Relaxed structures from a DFT study of the reaction O-H* + Hf(NMe2)4 → O-Hf(NMe2)3* + HNMe2 (first ligand exchange) on hydroxylated hexagonal La2O3(0001), with 10.0 OH per nm²

They can include metastable forms and reference structures, such as a clean host or a free molecule. Learned potentials proposed many of the starting structures, and made any amorphous part.

A slab (C8H36HfLa36N4O60), relaxed in r2SCAN+rVV10 with the first 45 atoms held:
145
Lattice="11.7859 0 0 -5.893 10.2069 0 0 0 30" pbc="T T F"
O 1.963 1.134 6
O 5.891 1.134 6
O 9.82 1.134 6
O -0.001 4.536 6
O 3.927 4.536 6
O 7.856 4.536 6
O -1.966 7.938 6
O 1.963 7.938 6
O 5.891 7.938 6
La -0.001 2.267 6.603
La 3.928 2.267 6.603
La 7.856 2.267 6.603
La -1.965 5.67 6.603
La 1.963 5.67 6.603
La 5.892 5.67 6.603
La -3.93 9.072 6.603
La -0.001 9.072 6.603
La 3.928 9.072 6.603
O 3.926 0 8.106
O 7.855 0 8.106
O 11.784 0 8.106
O 1.962 3.402 8.106
O 5.891 3.402 8.106
O 9.82 3.402 8.106
O -0.002 6.805 8.106
O 3.926 6.805 8.106
O 7.855 6.805 8.106
La 1.96 1.131 9.585
La 5.888 1.131 9.585
La 9.817 1.131 9.585
La -0.005 4.533 9.585
La 3.924 4.533 9.585
La 7.853 4.533 9.585
La -1.969 7.936 9.585
La 1.96 7.936 9.585
La 5.888 7.936 9.585
O -0.004 2.265 10.241
O 3.924 2.265 10.241
O 7.853 2.265 10.241
O -1.968 5.668 10.241
O 1.96 5.668 10.241
O 5.889 5.668 10.241
O -3.933 9.07 10.241
O -0.004 9.07 10.241
O 3.924 9.07 10.241
O 5.891 7.921 11.944
O 5.874 1.063 12.041
O 1.905 1.165 12.047
O 9.871 1.187 12.025
O 3.961 4.551 12.099
O 7.78 4.556 12.073
O -1.916 7.894 12.102
O 1.926 7.921 12.108
O 0.03 4.548 12.372
La -0.01 9.074 12.646
La 3.888 2.222 12.722
La 7.866 2.234 12.684
La -2.062 5.638 12.719
La 5.882 5.768 12.715
La -3.978 9.077 12.74
La 4.001 9.117 12.726
La -0.015 2.186 12.843
La 2.082 5.684 12.775
O 5.976 9.922 14.081
O 5.858 2.828 14.221
O -4.057 7.046 14.217
O 4.023 7.256 14.217
O 9.292 3.261 14.329
O 8.095 0.318 14.434
O 3.697 0.159 14.453
O 2.56 3.153 14.516
H 5.858 3.703 14.695
O -1.624 5.912 15.049
O 0.087 8.674 15.002
O 1.787 5.814 15.162
O 5.814 5.199 15.281
O -0.051 2.287 15.436
La 5.952 0.786 15.654
La 5.862 7.718 15.677
La 8.085 4.758 15.755
La 1.933 1.21 15.856
La 9.614 1.434 15.926
La -1.971 8.018 15.914
La 2.122 8 15.925
La -0.011 4.594 15.953
La 3.704 4.578 16.013
O -4.149 9.153 16.552
O 4.38 9.42 16.633
O 7.366 2.551 16.659
O 3.887 6.767 17.175
O 3.854 2.36 17.283
O -1.948 3.728 17.3
O -3.644 6.593 17.308
O 0.076 6.877 17.284
O 1.694 10.037 17.328
O -1.416 10.015 17.398
H 4.094 1.413 17.501
H -4.075 9.042 17.506
H 4.128 9.168 17.529
H 7.499 2.386 17.598
O 1.75 4.133 17.759
H 5.876 3.744 18.01
H 3.995 6.221 17.98
H 1.664 5.016 18.147
H -2.083 3.828 18.246
H -0.001 6.954 18.24
H 1.405 10.023 18.244
H -0.178 2.553 18.266
H -3.649 6.518 18.265
H -1.012 9.831 18.251
H 11.214 0.822 18.356
H 6.186 5.436 18.434
N 1.473 1.297 18.646
C 0.063 1.625 18.779
C 5.72 4.498 18.785
H -4.926 9.475 19.033
H 5.875 1.782 19.085
N 4.308 4.675 19.054
Hf 2.911 2.942 19.22
H -3.2 9.893 19.267
C 1.67 0.053 19.376
H 0.031 4.317 19.596
H 6.293 4.18 19.676
H -0.248 1.736 19.834
H 4.718 6.628 19.81
H 5.707 0.286 20.034
C 5.562 1.386 20.053
C 4.182 5.702 20.086
N 4.195 1.735 20.344
H 3.135 5.96 20.258
H 1.462 0.156 20.453
C 0.454 4.448 20.593
N 1.738 3.796 20.71
H 6.265 1.762 20.815
H 0.532 5.534 20.791
H 4.609 5.38 21.05
H -0.275 4.056 21.32
H -2.031 10.204 21.512
C 3.794 1.096 21.581
H 2.763 1.344 21.84
C 2.245 3.991 22.057
H 3.258 3.6 22.16
H 2.277 5.059 22.323
H 4.434 1.403 22.424
H 1.609 3.494 22.807

A slab (C8H36HfLa36N4O60), relaxed in r2SCAN+rVV10 with the first 45 atoms held:
145
Lattice="11.7859 0 0 -5.893 10.2069 0 0 0 30" pbc="T T F"
O 1.963 1.134 6
O 5.891 1.134 6
O 9.82 1.134 6
O -0.001 4.536 6
O 3.927 4.536 6
O 7.856 4.536 6
O -1.966 7.938 6
O 1.963 7.938 6
O 5.891 7.938 6
La -0.001 2.267 6.603
La 3.928 2.267 6.603
La 7.856 2.267 6.603
La -1.965 5.67 6.603
La 1.963 5.67 6.603
La 5.892 5.67 6.603
La -3.93 9.072 6.603
La -0.001 9.072 6.603
La 3.928 9.072 6.603
O 3.926 0 8.106
O 7.855 0 8.106
O 11.784 0 8.106
O 1.962 3.402 8.106
O 5.891 3.402 8.106
O 9.82 3.402 8.106
O -0.002 6.805 8.106
O 3.926 6.805 8.106
O 7.855 6.805 8.106
La 1.96 1.131 9.585
La 5.888 1.131 9.585
La 9.817 1.131 9.585
La -0.005 4.533 9.585
La 3.924 4.533 9.585
La 7.853 4.533 9.585
La -1.969 7.936 9.585
La 1.96 7.936 9.585
La 5.888 7.936 9.585
O -0.004 2.265 10.241
O 3.924 2.265 10.241
O 7.853 2.265 10.241
O -1.968 5.668 10.241
O 1.96 5.668 10.241
O 5.889 5.668 10.241
O -3.933 9.07 10.241
O -0.004 9.07 10.241
O 3.924 9.07 10.241
O 5.887 7.922 11.947
O 5.881 1.062 12.039
O 1.895 1.161 12.038
O 9.877 1.177 12.032
O 3.964 4.556 12.11
O 7.788 4.561 12.08
O -1.913 7.9 12.101
O 1.928 7.925 12.105
O 0.013 4.543 12.326
La 3.882 2.214 12.707
La 7.875 2.235 12.687
La -2.057 5.647 12.722
La 2.055 5.678 12.74
La 5.887 5.771 12.713
La -3.977 9.079 12.748
La -0.006 9.077 12.652
La 4 9.11 12.739
La -0.009 2.195 12.847
O 5.962 9.885 14.107
O 5.837 2.831 14.214
O -4.036 7.089 14.245
O 9.318 3.267 14.327
O 4.025 7.221 14.258
O 3.674 0.188 14.439
O 8.101 0.32 14.426
O 2.484 3.165 14.437
H 5.888 3.703 14.687
O 0.071 8.698 15.02
O 1.731 5.845 15.104
O -1.612 5.927 15.06
O 5.86 5.217 15.24
O -0.039 2.265 15.459
La 5.961 0.798 15.659
La 5.876 7.735 15.693
La 3.692 4.637 15.845
La 8.108 4.771 15.763
La 1.971 1.231 15.868
La 9.621 1.426 15.929
La -0.007 4.583 15.962
La -1.966 8.029 15.952
La 2.104 7.996 15.953
O 7.387 2.556 16.631
O -4.155 9.186 16.588
O 4.357 9.398 16.668
O 3.872 2.474 17.193
O 3.829 6.687 17.235
O -1.943 3.723 17.302
O -3.628 6.615 17.316
O 0.09 6.867 17.282
O 1.688 10.032 17.32
H 4.149 1.538 17.4
O -1.445 10.118 17.395
H -4.078 9.064 17.54
H 7.484 2.432 17.581
O 1.899 4.177 17.648
H 4.092 9.198 17.574
H 5.763 3.989 17.702
H 1.684 5.017 18.076
H 3.921 6.229 18.09
H -0.516 1.09 18.226
H 0.035 6.972 18.237
H 1.233 10.033 18.168
H -2.045 3.793 18.255
H 6.02 5.649 18.286
H -3.673 6.489 18.267
H -0.002 2.783 18.45
H -1.48 10.168 18.36
C 5.774 4.618 18.596
N 1.502 1.357 18.83
C 0.111 1.773 18.836
H 5.927 2.012 18.979
H -5.065 9.552 18.961
Hf 3.011 2.975 19.18
H 6.636 4.277 19.206
N 4.529 4.543 19.319
C 1.54 0.043 19.44
H -3.349 9.819 19.405
H -0.33 1.75 19.847
H 2.006 5.91 19.799
H 6.109 0.563 19.99
C 5.676 1.581 19.952
N 4.244 1.556 20.153
H 0.332 5.434 20.199
H 4.883 6.398 20.315
H 1.23 0.06 20.499
C 1.392 5.335 20.503
C 4.695 5.33 20.533
N 1.808 3.956 20.565
H 6.204 2.17 20.721
H 5.563 4.981 21.118
H 3.819 5.257 21.174
H -1.607 10 21.342
C 3.96 0.847 21.383
H 1.484 5.842 21.476
H 2.895 0.847 21.61
H 1.314 2.206 21.62
C 1.117 3.28 21.64
H 0.025 3.412 21.575
H 4.477 1.303 22.243
H 1.425 3.656 22.629

A slab (C8H36HfLa36N4O60), relaxed in r2SCAN+rVV10 with the first 45 atoms held:
145
Lattice="11.7859 0 0 -5.893 10.2069 0 0 0 30" pbc="T T F"
O 1.963 1.134 6
O 5.891 1.134 6
O 9.82 1.134 6
O -0.001 4.536 6
O 3.927 4.536 6
O 7.856 4.536 6
O -1.966 7.938 6
O 1.963 7.938 6
O 5.891 7.938 6
La -0.001 2.267 6.603
La 3.928 2.267 6.603
La 7.856 2.267 6.603
La -1.965 5.67 6.603
La 1.963 5.67 6.603
La 5.892 5.67 6.603
La -3.93 9.072 6.603
La -0.001 9.072 6.603
La 3.928 9.072 6.603
O 3.926 0 8.106
O 7.855 0 8.106
O 11.784 0 8.106
O 1.962 3.402 8.106
O 5.891 3.402 8.106
O 9.82 3.402 8.106
O -0.002 6.805 8.106
O 3.926 6.805 8.106
O 7.855 6.805 8.106
La 1.96 1.131 9.585
La 5.888 1.131 9.585
La 9.817 1.131 9.585
La -0.005 4.533 9.585
La 3.924 4.533 9.585
La 7.853 4.533 9.585
La -1.969 7.936 9.585
La 1.96 7.936 9.585
La 5.888 7.936 9.585
O -0.004 2.265 10.241
O 3.924 2.265 10.241
O 7.853 2.265 10.241
O -1.968 5.668 10.241
O 1.96 5.668 10.241
O 5.889 5.668 10.241
O -3.933 9.07 10.241
O -0.004 9.07 10.241
O 3.924 9.07 10.241
O 5.886 7.922 11.949
O 5.881 1.061 12.041
O 1.896 1.161 12.038
O 9.877 1.178 12.031
O 3.963 4.556 12.111
O 7.786 4.561 12.079
O -1.913 7.899 12.101
O 1.928 7.925 12.107
O 0.016 4.543 12.328
La 3.883 2.214 12.708
La 7.875 2.235 12.685
La -2.056 5.645 12.719
La 2.056 5.678 12.74
La 5.887 5.771 12.712
La -3.977 9.078 12.749
La -0.007 9.076 12.651
La 4 9.113 12.739
La -0.008 2.193 12.848
O 5.964 9.895 14.102
O 5.839 2.832 14.213
O -4.04 7.084 14.243
O 9.317 3.269 14.326
O 4.023 7.233 14.265
O 3.679 0.187 14.438
O 8.101 0.321 14.425
O 2.487 3.164 14.442
H 5.885 3.705 14.686
O 0.075 8.699 15.02
O 1.735 5.844 15.107
O -1.611 5.929 15.056
O 5.854 5.217 15.243
O -0.04 2.267 15.462
La 5.961 0.799 15.656
La 5.874 7.732 15.696
La 8.106 4.774 15.755
La 1.966 1.23 15.868
La 9.619 1.429 15.93
La 3.69 4.634 15.855
La 2.11 7.999 15.949
La -0.008 4.585 15.961
La -1.961 8.029 15.95
O 7.383 2.56 16.63
O -4.152 9.183 16.581
O 4.365 9.404 16.669
O 3.867 2.469 17.197
O 3.833 6.691 17.236
O -1.946 3.728 17.3
O -3.631 6.617 17.316
O 0.086 6.869 17.282
O 1.698 10.037 17.319
H 4.146 1.533 17.403
O -1.44 10.117 17.395
H -4.077 9.05 17.532
H 7.483 2.437 17.581
H 4.095 9.206 17.573
H 5.763 3.986 17.701
O 1.892 4.175 17.655
H 1.677 5.017 18.082
H 3.924 6.235 18.091
H -0.526 1.092 18.234
H 0.031 6.977 18.236
H 1.245 10.038 18.168
H -2.048 3.798 18.253
H 6.021 5.645 18.287
H -3.657 6.472 18.265
H -0.007 2.784 18.446
H -1.47 10.159 18.36
C 5.771 4.614 18.596
N 1.495 1.356 18.823
C 0.105 1.776 18.836
H -5.075 9.552 18.95
H 5.921 2.02 18.989
Hf 3.007 2.97 19.183
H 6.631 4.271 19.208
N 4.525 4.541 19.316
C 1.533 0.04 19.43
H -3.358 9.814 19.392
H -0.33 1.758 19.85
H 1.989 5.901 19.807
H 6.103 0.562 19.986
C 5.67 1.581 19.957
N 4.239 1.553 20.159
H 0.32 5.415 20.209
H 4.884 6.397 20.306
H 1.225 0.054 20.49
C 1.381 5.323 20.511
C 4.688 5.331 20.528
N 1.808 3.948 20.572
H 6.199 2.161 20.732
H 5.55 4.979 21.119
H 3.808 5.267 21.163
H -1.609 9.979 21.321
C 3.955 0.825 21.378
H 1.471 5.83 21.485
H 2.89 0.819 21.603
H 1.339 2.195 21.633
H 0.037 3.388 21.596
C 1.132 3.267 21.653
H 4.471 1.269 22.245
H 1.443 3.647 22.64

A slab (C8H36HfLa36N4O60), relaxed in r2SCAN+rVV10 with the first 45 atoms held:
145
Lattice="11.7859 0 0 -5.893 10.2069 0 0 0 30" pbc="T T F"
O 1.963 1.134 6
O 5.892 1.134 6
O 9.82 1.134 6
O -0.001 4.536 6
O 3.927 4.536 6
O 7.856 4.536 6
O -1.966 7.938 6
O 1.963 7.938 6
O 5.892 7.938 6
La -0.001 2.267 6.603
La 3.928 2.267 6.603
La 7.856 2.267 6.603
La -1.965 5.67 6.603
La 1.963 5.67 6.603
La 5.892 5.67 6.603
La -3.93 9.072 6.603
La -0.001 9.072 6.603
La 3.928 9.072 6.603
O 3.926 0 8.106
O 7.855 0 8.106
O 11.784 0 8.106
O 1.962 3.402 8.106
O 5.891 3.402 8.106
O 9.82 3.402 8.106
O -0.002 6.805 8.106
O 3.926 6.805 8.106
O 7.855 6.805 8.106
La 1.96 1.131 9.585
La 5.888 1.131 9.585
La 9.817 1.131 9.585
La -0.005 4.533 9.585
La 3.924 4.533 9.585
La 7.853 4.533 9.585
La -1.969 7.936 9.585
La 1.96 7.936 9.585
La 5.888 7.936 9.585
O -0.004 2.265 10.241
O 3.924 2.265 10.241
O 7.853 2.265 10.241
O -1.968 5.668 10.241
O 1.96 5.668 10.241
O 5.889 5.668 10.241
O -3.933 9.07 10.241
O -0.004 9.07 10.241
O 3.924 9.07 10.241
O 5.882 1.044 12.014
O 1.896 1.162 12.032
O 5.884 7.933 11.956
O 9.882 1.166 12.052
O 3.978 4.57 12.094
O 7.782 4.57 12.076
O -1.912 7.886 12.136
O 1.935 7.912 12.128
O -0.002 4.567 12.261
La 3.908 2.219 12.668
La 7.853 2.224 12.677
La 5.885 5.781 12.732
La -3.973 9.082 12.742
La 0.001 9.074 12.676
La 0.003 2.246 12.783
La -2.067 5.629 12.753
La 2.051 5.652 12.751
La 3.988 9.094 12.754
O 5.857 2.793 14.2
O 5.984 9.87 14.202
O 2.482 3.214 14.304
O 9.212 3.265 14.322
O -4.049 7.175 14.305
O 4.062 7.202 14.282
O 3.652 0.18 14.395
O 8.088 0.276 14.431
H 5.883 3.666 14.675
O 1.723 5.849 15.138
O -1.687 5.855 15.124
O 0.033 8.705 15.052
O -0.051 2.355 15.309
O 5.88 5.177 15.253
La 5.905 0.821 15.733
La 1.975 1.321 15.706
La 5.883 7.8 15.725
La 9.692 1.415 15.8
La 3.686 4.621 15.827
La 8.074 4.671 15.851
La -2.031 8.005 15.911
La 2.062 7.982 15.999
La 0.003 4.62 16.127
O 4.13 9.343 16.613
O 4.18 2.303 16.655
O 7.512 2.371 16.733
O -4.166 9.403 16.866
O 3.872 6.557 17.261
O 7.924 6.659 17.304
O 0.041 6.863 17.271
O 1.849 3.534 17.366
O -1.867 3.637 17.361
O -1.211 9.716 17.501
H 4.072 2.319 17.611
H 4.052 9.385 17.596
H 7.567 2.21 17.708
H -4.113 8.943 17.709
O 1.484 9.693 17.912
H 0.52 9.532 18.006
H -1.91 10.127 18.017
H -0.076 0.521 18.172
H 3.887 6.706 18.21
H 0.013 7.112 18.199
H 1.933 3.527 18.323
H 9.575 3.597 18.258
H 7.947 6.556 18.26
H 10.495 1.644 18.819
H 5.672 2.985 18.865
H 5.607 8.227 18.871
C 11.069 0.737 19.045
H 5.49 1.231 19.077
N 4.296 9.832 19.351
C 5.953 2.127 19.503
H 7.808 4.043 19.455
H -0.481 8.734 19.532
N 7.391 1.971 19.575
C 5.038 8.648 19.72
Hf 8.216 0.032 19.897
H -0.047 0.986 19.882
C 7.977 3.175 20.124
H 4.362 7.868 20.084
H -0.104 7.144 20.237
H 9.052 3.055 20.278
C -0.082 8.235 20.418
H 5.503 2.308 20.494
H 5.768 8.847 20.52
N 1.246 8.695 20.753
H 7.544 3.449 21.098
H -0.791 8.414 21.244
H 10.958 0.263 21.761
N 8.901 0.663 21.769
H 1.767 6.924 21.784
C 1.704 8.012 21.948
H 6.907 1.17 22.222
H 2.689 8.37 22.248
C 10.174 0.603 22.437
C 7.888 1.105 22.704
H 10.479 1.586 22.836
H 1.017 8.165 22.795
H 8.117 2.097 23.127
H 4.267 10.122 23.301
H 7.786 0.413 23.557

A slab (C6H29HfLa36N3O60), relaxed in r2SCAN+rVV10 with the first 45 atoms held:
135
Lattice="11.7859 0 0 -5.893 10.2069 0 0 0 30" pbc="T T F"
O 1.963 1.134 6
O 5.891 1.134 6
O 9.82 1.134 6
O -0.001 4.536 6
O 3.927 4.536 6
O 7.856 4.536 6
O -1.966 7.938 6
O 1.963 7.938 6
O 5.891 7.938 6
La -0.001 2.267 6.603
La 3.928 2.267 6.603
La 7.856 2.267 6.603
La -1.965 5.67 6.603
La 1.963 5.67 6.603
La 5.892 5.67 6.603
La -3.93 9.072 6.603
La -0.001 9.072 6.603
La 3.928 9.072 6.603
O 3.926 0 8.106
O 7.855 0 8.106
O 11.784 0 8.106
O 1.962 3.402 8.106
O 5.891 3.402 8.106
O 9.82 3.402 8.106
O -0.002 6.805 8.106
O 3.926 6.805 8.106
O 7.855 6.805 8.106
La 1.96 1.131 9.585
La 5.888 1.131 9.585
La 9.817 1.131 9.585
La -0.005 4.533 9.585
La 3.924 4.533 9.585
La 7.853 4.533 9.585
La -1.969 7.936 9.585
La 1.96 7.936 9.585
La 5.888 7.936 9.585
O -0.004 2.265 10.241
O 3.924 2.265 10.241
O 7.853 2.265 10.241
O -1.968 5.668 10.241
O 1.96 5.668 10.241
O 5.889 5.668 10.241
O -3.933 9.07 10.241
O -0.004 9.07 10.241
O 3.924 9.07 10.241
O 5.875 1.047 12.022
O 1.89 1.158 12.044
O 9.893 1.182 12.045
O 5.885 7.928 11.967
O 3.965 4.577 12.103
O 7.779 4.582 12.073
O -1.915 7.879 12.125
O 1.947 7.902 12.121
O 0.007 4.559 12.263
La 0.009 9.064 12.648
La 3.898 2.222 12.676
La 7.855 2.229 12.677
La -2.06 5.626 12.746
La 5.884 5.774 12.735
La -0.002 2.245 12.81
La 2.044 5.65 12.776
La -3.964 9.076 12.75
La 3.987 9.115 12.752
O 5.853 2.825 14.168
O 6.026 9.849 14.238
O 9.168 3.272 14.341
O -4.031 7.144 14.319
O 4.031 7.329 14.346
O 3.647 0.145 14.429
O 8.119 0.285 14.386
O 2.507 3.172 14.353
H 5.87 3.682 14.668
O 0.048 8.662 14.981
O -1.655 5.848 15.108
O 5.828 5.214 15.248
O 1.76 5.797 15.167
O -0.113 2.346 15.336
La 5.877 0.796 15.659
La 1.926 1.306 15.738
La 5.887 7.836 15.733
La 8.053 4.747 15.813
La 9.596 1.443 15.869
La 3.686 4.554 15.925
La -1.988 7.985 15.89
La 2.083 8.003 15.957
La 0 4.63 16.187
O 4.164 2.218 16.749
O 7.363 2.525 16.677
O 4.29 9.438 16.779
O -4.052 9.414 16.927
O 0.038 6.893 17.241
O 3.872 6.614 17.276
O -3.84 6.693 17.325
O 1.793 3.519 17.38
O -1.952 3.65 17.376
O 1.445 9.956 17.391
H 7.417 2.378 17.627
O -1.251 9.661 17.647
H 4.447 2.071 17.673
H -4.062 8.802 17.672
H 4.041 9.287 17.697
H -2.104 10.077 17.818
H 0.039 7.257 18.146
H 3.886 6.655 18.236
H 2.111 3.29 18.257
H 9.67 3.558 18.319
H -3.729 6.527 18.266
H 9.394 0.833 18.778
Hf 0.421 9.969 19.037
H 5.342 3.63 19.348
N 5.204 1.516 19.539
H 3.189 2.224 19.522
H 6.865 2.788 19.71
H -2.059 8.169 19.678
H 3.377 0.483 19.776
H -1.387 6.534 19.786
C 9.236 0.882 19.859
C 5.789 2.785 19.907
N 0.025 8.114 19.934
C 3.832 1.455 19.992
H 1.073 6.278 20.126
N 7.949 0.346 20.197
H 9.349 1.94 20.169
C -1.294 7.565 20.174
H 10.067 0.338 20.342
H 2.03 7.747 20.425
C 1.045 7.293 20.558
H 5.656 3.014 20.977
H 3.748 1.616 21.079
H -1.535 7.526 21.248
C 7.722 0.433 21.625
H 0.875 7.177 21.64
H 6.735 0.039 21.888
H 7.773 1.472 21.992
H 2.573 10.061 22.197

A slab (C6H29HfLa36N3O60), relaxed in r2SCAN+rVV10 with the first 45 atoms held:
135
Lattice="11.7859 0 0 -5.893 10.2069 0 0 0 30" pbc="T T F"
O 1.963 1.134 6
O 5.891 1.134 6
O 9.82 1.134 6
O -0.001 4.536 6
O 3.927 4.536 6
O 7.856 4.536 6
O -1.966 7.938 6
O 1.963 7.938 6
O 5.891 7.938 6
La -0.001 2.267 6.603
La 3.928 2.267 6.603
La 7.856 2.267 6.603
La -1.965 5.67 6.603
La 1.963 5.67 6.603
La 5.892 5.67 6.603
La -3.93 9.072 6.603
La -0.001 9.072 6.603
La 3.928 9.072 6.603
O 3.926 0 8.106
O 7.855 0 8.106
O 11.784 0 8.106
O 1.962 3.402 8.106
O 5.891 3.402 8.106
O 9.82 3.402 8.106
O -0.002 6.805 8.106
O 3.926 6.805 8.106
O 7.855 6.805 8.106
La 1.96 1.131 9.585
La 5.888 1.131 9.585
La 9.817 1.131 9.585
La -0.005 4.533 9.585
La 3.924 4.533 9.585
La 7.853 4.533 9.585
La -1.969 7.936 9.585
La 1.96 7.936 9.585
La 5.888 7.936 9.585
O -0.004 2.265 10.241
O 3.924 2.265 10.241
O 7.853 2.265 10.241
O -1.968 5.668 10.241
O 1.96 5.668 10.241
O 5.889 5.668 10.241
O -3.933 9.07 10.241
O -0.004 9.07 10.241
O 3.924 9.07 10.241
O 1.894 1.131 12.008
O 5.869 1.083 12.012
O 5.889 7.922 11.957
O 9.875 1.207 12.07
O 7.766 4.553 12.053
O 1.952 7.938 12.108
O 0.006 4.531 12.244
O 3.963 4.561 12.151
O -1.879 7.874 12.178
La 0.029 9.111 12.647
La 3.866 2.203 12.697
La 7.834 2.234 12.715
La -2.066 5.592 12.732
La 2.032 5.674 12.734
La 5.894 5.77 12.749
La -3.967 9.054 12.709
La 4.008 9.127 12.745
La 0.033 2.219 12.831
O -5.717 9.911 14.149
O 4.062 7.264 14.239
O 5.736 2.802 14.282
O 2.358 3.087 14.349
O -3.985 7.026 14.264
O 3.642 0.13 14.379
O 8.09 0.371 14.441
O 9.065 3.328 14.441
H 5.951 3.643 14.758
O -1.525 5.817 15.044
O 0.113 8.766 14.993
O 1.783 5.806 15.09
O 5.924 5.213 15.34
O -0.155 2.29 15.428
La -1.979 8.02 15.626
La 1.833 1.074 15.73
La 5.839 7.761 15.749
La 5.835 0.813 15.819
La 3.711 4.495 15.784
La 8.154 4.845 15.902
La 2.095 7.977 15.949
La 9.513 1.484 15.954
La 0.099 4.582 16.127
O -4.112 9.031 16.59
O 4.271 9.421 16.674
O 3.977 2.119 16.828
O 7.316 2.622 16.758
O 3.888 6.583 17.114
O 0.212 6.856 17.257
O -1.885 3.735 17.44
O 1.571 10.005 17.386
O 2.07 3.932 17.545
H 3.537 2.452 17.624
O -2.97 6.789 17.589
H 4.054 9.272 17.602
O -1.628 9.56 17.605
H 7.345 2.465 17.708
H 4.017 0.273 17.789
H -0.052 0.56 17.877
H -2.283 6.363 18.117
H 4.012 6.584 18.066
H 0.015 7.229 18.121
H 1.11 9.855 18.218
H 0.647 2.162 18.289
H -2.001 3.679 18.392
H 2.041 4.395 18.387
Hf -3.594 8.72 18.551
C 0.463 1.138 18.654
H 7.255 5.691 18.91
N 1.682 0.471 19.057
H 5.488 5.698 19.09
N 6.42 7.617 19.057
C 6.422 6.205 19.393
H -0.427 8.735 19.425
H -0.252 1.244 19.492
H 4.343 7.824 19.51
H 5.291 9.319 19.587
H 2.563 2.267 19.77
C 5.331 8.248 19.777
C 2.332 1.242 20.105
N -2.325 8.338 20.176
C -0.896 8.375 20.343
H 3.259 0.758 20.413
H 6.518 6.041 20.48
H -0.473 7.386 20.599
H 5.419 8.112 20.869
H 1.69 1.341 20.996
H -0.593 9.053 21.16
H -4.051 7.975 21.328
C -2.962 7.977 21.427
H -2.66 6.977 21.781
H -2.707 8.687 22.232

A slab (C6H29HfLa36N3O60), relaxed in r2SCAN+rVV10 with the first 45 atoms held:
135
Lattice="11.7859 0 0 -5.893 10.2069 0 0 0 30" pbc="T T F"
O 1.963 1.134 6
O 5.891 1.134 6
O 9.82 1.134 6
O -0.001 4.536 6
O 3.927 4.536 6
O 7.856 4.536 6
O -1.966 7.938 6
O 1.963 7.938 6
O 5.891 7.938 6
La -0.001 2.267 6.603
La 3.928 2.267 6.603
La 7.856 2.267 6.603
La -1.965 5.67 6.603
La 1.963 5.67 6.603
La 5.892 5.67 6.603
La -3.93 9.072 6.603
La -0.001 9.072 6.603
La 3.928 9.072 6.603
O 3.926 0 8.106
O 7.855 0 8.106
O 11.784 0 8.106
O 1.962 3.402 8.106
O 5.891 3.402 8.106
O 9.82 3.402 8.106
O -0.002 6.805 8.106
O 3.926 6.805 8.106
O 7.855 6.805 8.106
La 1.96 1.131 9.585
La 5.888 1.131 9.585
La 9.817 1.131 9.585
La -0.005 4.533 9.585
La 3.924 4.533 9.585
La 7.853 4.533 9.585
La -1.969 7.936 9.585
La 1.96 7.936 9.585
La 5.888 7.936 9.585
O -0.004 2.265 10.241
O 3.924 2.265 10.241
O 7.853 2.265 10.241
O -1.968 5.668 10.241
O 1.96 5.668 10.241
O 5.889 5.668 10.241
O -3.933 9.07 10.241
O -0.004 9.07 10.241
O 3.924 9.07 10.241
O 1.894 1.131 12.008
O 5.868 1.083 12.012
O 5.889 7.921 11.956
O 9.875 1.206 12.07
O 7.766 4.554 12.052
O 1.952 7.938 12.107
O 0.006 4.531 12.243
O 3.963 4.561 12.15
O -1.879 7.874 12.178
La 0.031 9.111 12.648
La 3.867 2.203 12.696
La 7.833 2.235 12.714
La -2.066 5.592 12.732
La 2.032 5.674 12.734
La 5.894 5.77 12.749
La -3.967 9.053 12.709
La 4.009 9.125 12.744
La 0.033 2.219 12.831
O -5.717 9.909 14.148
O 4.062 7.264 14.238
O 5.738 2.802 14.28
O -3.985 7.027 14.264
O 3.643 0.13 14.379
O 8.085 0.374 14.441
O 2.359 3.087 14.35
O 9.065 3.33 14.438
H 5.953 3.642 14.757
O -1.524 5.817 15.044
O 0.114 8.764 14.994
O 1.782 5.807 15.091
O 5.925 5.213 15.338
O -0.155 2.29 15.425
La -1.98 8.02 15.626
La 1.834 1.074 15.729
La 5.839 7.762 15.749
La 5.836 0.813 15.817
La 3.711 4.495 15.784
La 8.154 4.846 15.902
La 9.513 1.485 15.95
La 2.095 7.977 15.952
La 0.099 4.582 16.128
O -4.112 9.032 16.589
O 4.27 9.422 16.672
O 3.976 2.12 16.827
O 7.316 2.623 16.755
O 3.89 6.584 17.114
O 0.213 6.855 17.259
O -1.887 3.729 17.438
O 1.577 10.014 17.387
O 2.071 3.937 17.546
H 3.541 2.451 17.626
O -2.97 6.789 17.589
H 4.053 9.275 17.601
O -1.628 9.559 17.606
H 7.346 2.465 17.705
H 4.018 0.272 17.789
H -0.054 0.562 17.876
H -2.285 6.364 18.12
H 4.023 6.584 18.065
H 0.015 7.228 18.123
H 1.112 9.862 18.217
H 0.645 2.165 18.288
H -2.012 3.653 18.388
H 2.044 4.412 18.382
Hf -3.595 8.721 18.55
C 0.462 1.14 18.653
H 7.25 5.693 18.91
N 1.682 0.473 19.054
H 5.485 5.701 19.099
N 6.417 7.62 19.055
C 6.421 6.209 19.396
H -0.428 8.728 19.428
H -0.252 1.245 19.491
H 4.341 7.829 19.508
H 5.29 9.324 19.582
H 2.558 2.27 19.77
C 5.329 8.252 19.774
C 2.331 1.244 20.103
N -2.329 8.34 20.178
C -0.9 8.373 20.347
H 3.262 0.762 20.407
H 6.521 6.049 20.482
H -0.481 7.382 20.606
H 5.417 8.119 20.866
H 1.691 1.337 20.996
H -0.596 9.052 21.163
H -4.059 7.99 21.328
C -2.97 7.988 21.429
H -2.674 6.987 21.788
H -2.713 8.7 22.231
